Relaxed surfaces of ThOsAlH2 (P63/mmc)

Miller indices refer to the conventional cell with roughly a = 4.4 Å, c = 8.1 Å. A slab's termination, or an adsorbate's site, needn't be the most stable one. Unless it was free, the lattice is the bulk crystal's, which may come from another functional.

A (10-12) slab with N added as an adsorbate (12 Al, 24 H, 1 N, 12 Os and 12 Th atoms), relaxed in RPBE with the first 38 atoms held:
61
Lattice="8.9185 0 0 0 11.2207 0 0 0 24.5493" pbc="T T F"
H 2.23 10.536 6.823
H 6.689 10.536 6.823
H 2.23 3.955 7.424
H 6.689 3.955 7.424
Al 0 6.086 7.722
Al 4.459 6.086 7.722
Os 2.23 0.535 8.03
Os 6.689 0.535 8.03
Th 0 2.932 8.394
Th 4.459 2.932 8.394
Th 2.23 8.622 8.416
Th 6.689 8.622 8.416
Os 2.23 5.224 8.591
Os 6.689 5.224 8.591
Al 0 10.897 8.662
Al 4.459 10.897 8.662
H 2.23 1.941 9.103
H 6.689 1.941 9.103
H 0 7.778 9.265
H 4.459 7.778 9.265
H 2.23 6.523 9.792
H 6.689 6.523 9.792
H 0 1.469 10.438
H 4.459 1.469 10.438
Al 2.23 3.586 10.543
Al 6.689 3.586 10.543
Os 0 9.052 10.453
Os 4.459 9.052 10.453
Th 2.23 0.294 11.025
Th 6.689 0.294 11.025
Th 0 5.904 11.025
Th 4.459 5.904 11.025
Al 2.23 8.222 11.507
Al 6.689 8.222 11.507
Os 0 2.756 11.597
Os 4.459 2.756 11.597
H 0 10.339 11.612
H 4.459 10.339 11.612
H 2.259 5.29 12.296
H 6.659 5.289 12.296
H 4.459 4.102 12.614
H 0 4.016 12.772
H 2.245 9.811 12.918
H 6.674 9.811 12.918
Al 4.459 0.853 13.354
Al 0 1.01 13.418
Os 2.248 6.593 13.462
Os 6.671 6.593 13.462
Th 4.459 8.864 13.688
Th 0 8.982 13.661
Th 2.535 3.331 13.912
Th 6.383 3.331 13.912
Os 2.206 11.206 13.989
Os 6.712 11.206 13.99
Al 0 5.817 14.265
Al 4.459 5.736 14.526
H 2.23 7.855 14.644
H 6.688 7.855 14.644
N 4.459 3.875 14.937
H 2.165 1.18 15.22
H 6.751 1.18 15.22

A (10-12) slab (12 Al, 24 H, 12 Os and 12 Th atoms), relaxed in RPBE with the first 38 atoms held:
60
Lattice="8.9185 0 0 0 11.2207 0 0 0 24.5493" pbc="T T F"
H 2.23 10.536 6.823
H 6.689 10.536 6.823
H 2.23 3.955 7.424
H 6.689 3.955 7.424
Al 0 6.086 7.722
Al 4.459 6.086 7.722
Os 2.23 0.535 8.03
Os 6.689 0.535 8.03
Th 0 2.932 8.394
Th 4.459 2.932 8.394
Th 2.23 8.622 8.416
Th 6.689 8.622 8.416
Os 2.23 5.224 8.591
Os 6.689 5.224 8.591
Al 0 10.897 8.662
Al 4.459 10.897 8.662
H 2.23 1.941 9.103
H 6.689 1.941 9.103
H 0 7.778 9.265
H 4.459 7.778 9.265
H 2.23 6.523 9.792
H 6.689 6.523 9.792
H 0 1.469 10.438
H 4.459 1.469 10.438
Al 2.23 3.586 10.543
Al 6.689 3.586 10.543
Os 0 9.052 10.453
Os 4.459 9.052 10.453
Th 2.23 0.294 11.025
Th 6.689 0.294 11.025
Th 0 5.904 11.025
Th 4.459 5.904 11.025
Al 2.23 8.222 11.507
Al 6.689 8.222 11.507
Os 0 2.756 11.597
Os 4.459 2.756 11.597
H 0 10.339 11.612
H 4.459 10.339 11.612
H 2.23 5.285 12.265
H 6.689 5.285 12.265
H 0 4.03 12.784
H 4.459 4.03 12.784
H 2.23 9.871 12.95
H 6.689 9.871 12.95
Al 0 0.904 13.386
Al 4.459 0.904 13.387
Os 2.23 6.588 13.458
Os 6.689 6.588 13.458
Th 2.23 3.177 13.634
Th 6.689 3.177 13.634
Th 0 8.863 13.659
Th 4.459 8.862 13.66
Os 2.229 0.056 14.022
Os 6.689 0.056 14.022
Al 0 5.715 14.33
Al 4.459 5.715 14.331
H 2.23 7.859 14.624
H 6.688 7.859 14.624
H 2.23 1.272 15.233
H 6.689 1.272 15.233
